Relaxed structures: In0.0625Al0.125Ga0.8125As0.875Sb0.125/GaAs on GaAs(001)

Each layer is strained to the substrate's lattice, and an alloy is one quasirandom cell.

Bulk In0.0625Al0.125Ga0.8125As0.875Sb0.125, strained in its (001) plane (2 Al, 14 As, 13 Ga, 1 In and 2 Sb atoms), relaxed in r2SCAN+rVV10:
32
Lattice="7.9917 0 0 0 7.9917 0 0 0 11.637" pbc="T T T"
Al 0.101 0.003 0.631
Ga 0.003 3.999 0.721
Ga 3.901 7.896 0.736
Ga 3.996 4.08 0.811
As 1.993 4.017 2.184
As 5.998 4.017 2.189
As 1.969 7.977 2.211
Sb 6.013 7.979 2.203
Ga 2.015 2.022 3.614
Al 2.004 5.977 3.638
Ga 5.97 2.1 3.689
Ga 5.988 5.898 3.719
As 0.012 2.103 5.03
As 0.02 5.884 5.032
As 3.978 2.013 5.12
As 3.978 5.981 5.123
Ga 0.012 4.008 6.543
In 7.99 7.979 6.521
Ga 3.997 0.001 6.559
Ga 3.987 3.996 6.565
As 1.985 4.013 7.967
As 6.009 4.009 7.976
As 2.07 7.974 8.061
As 5.921 7.974 8.061
Ga 1.935 2.035 9.373
Ga 6.061 2.014 9.399
Ga 2.01 5.954 9.455
Ga 5.98 5.973 9.477
As 0.018 2.019 10.873
Sb 3.984 2.024 10.916
As 0.015 5.976 10.882
As 3.979 5.957 10.911

A superlattice of the two layers (4 Al, 45 As, 43 Ga, 1 In and 3 Sb atoms), relaxed in r2SCAN:
96
Lattice="7.9917 0 0 0 7.9917 0 0 0 34.4085" pbc="T T T"
Al 0.107 0.007 0.695
Ga 3.909 0.005 0.696
Ga 3.992 3.991 0.733
Ga 0.003 3.995 0.78
As 2.004 0.004 2.22
Sb 5.993 0.007 2.212
As 2.026 3.998 2.179
As 5.964 3.993 2.182
Ga 2.019 2.026 3.633
Al 2.03 5.974 3.621
Ga 5.963 2.104 3.714
Ga 5.953 5.893 3.697
As 0.012 2.103 5.042
As 0.015 5.88 4.991
As 3.975 2.014 5.143
As 3.974 5.979 5.137
Ga 0.01 4.019 6.536
In 7.99 7.962 6.514
Ga 3.984 3.998 6.58
Ga 3.995 7.99 6.571
As 1.979 4.018 7.971
As 6.011 4.012 7.98
As 2.067 7.97 8.069
As 5.924 7.97 8.068
Ga 1.938 2.039 9.379
Ga 6.06 2.015 9.404
Ga 2.012 5.951 9.467
Ga 5.978 5.969 9.486
As 0.018 2.02 10.872
Sb 3.985 2.031 10.934
As 3.979 5.942 10.929
As 0.014 5.972 10.884
Al 0.096 0.002 12.259
Ga 0.002 3.997 12.359
Ga 3.897 7.889 12.375
Ga 3.996 4.078 12.497
As 1.959 7.969 13.837
Sb 6.016 7.976 13.832
As 1.963 4.016 13.85
As 6.026 4.021 13.859
Ga 1.993 2 15.252
Ga 5.994 2.084 15.333
Al 1.97 5.992 15.29
Ga 6.026 5.918 15.379
As 0.017 2.012 16.722
As 3.975 2.018 16.711
As 3.976 5.974 16.714
As 0.026 5.978 16.772
Ga 0 0.011 18.143
Ga 3.997 0 18.117
Ga 0.022 3.983 18.174
Ga 3.973 3.995 18.155
As 5.988 0.005 19.549
As 2.005 0.005 19.553
As 2.003 3.992 19.596
As 5.989 3.99 19.554
Ga 2.003 1.989 20.989
Ga 5.989 1.997 20.976
Ga 1.999 6.003 20.982
Ga 5.992 5.994 20.967
As 3.999 1.995 22.401
As 7.989 1.995 22.392
As 3.999 5.997 22.392
As 7.989 5.997 22.389
Ga 7.99 0 23.808
Ga 0 3.997 23.805
Ga 3.997 3.998 23.808
Ga 3.998 7.99 23.812
As 1.998 -0.001 25.225
As 5.995 0 25.223
As 1.998 3.997 25.224
As 5.995 3.997 25.223
Ga 1.999 1.998 26.642
Ga 5.994 1.997 26.636
Ga 1.998 5.994 26.643
Ga 5.995 5.997 26.637
As 4 1.996 28.056
As 7.988 1.996 28.053
As 4 5.998 28.055
As 7.988 5.997 28.055
Ga 0 0.001 29.474
Ga 3.997 0.001 29.48
Ga 4.007 3.998 29.465
Ga 7.981 3.996 29.464
As 1.994 0.002 30.894
As 5.998 0.001 30.899
As 1.998 4 30.851
As 5.994 3.998 30.9
Ga 1.996 2.026 32.281
Ga 5.996 1.998 32.32
Ga 1.995 5.972 32.284
Ga 5.998 5.997 32.321
As 0.02 2.02 33.725
As 3.977 2.008 33.707
As 0.02 5.977 33.731
As 3.977 5.985 33.713
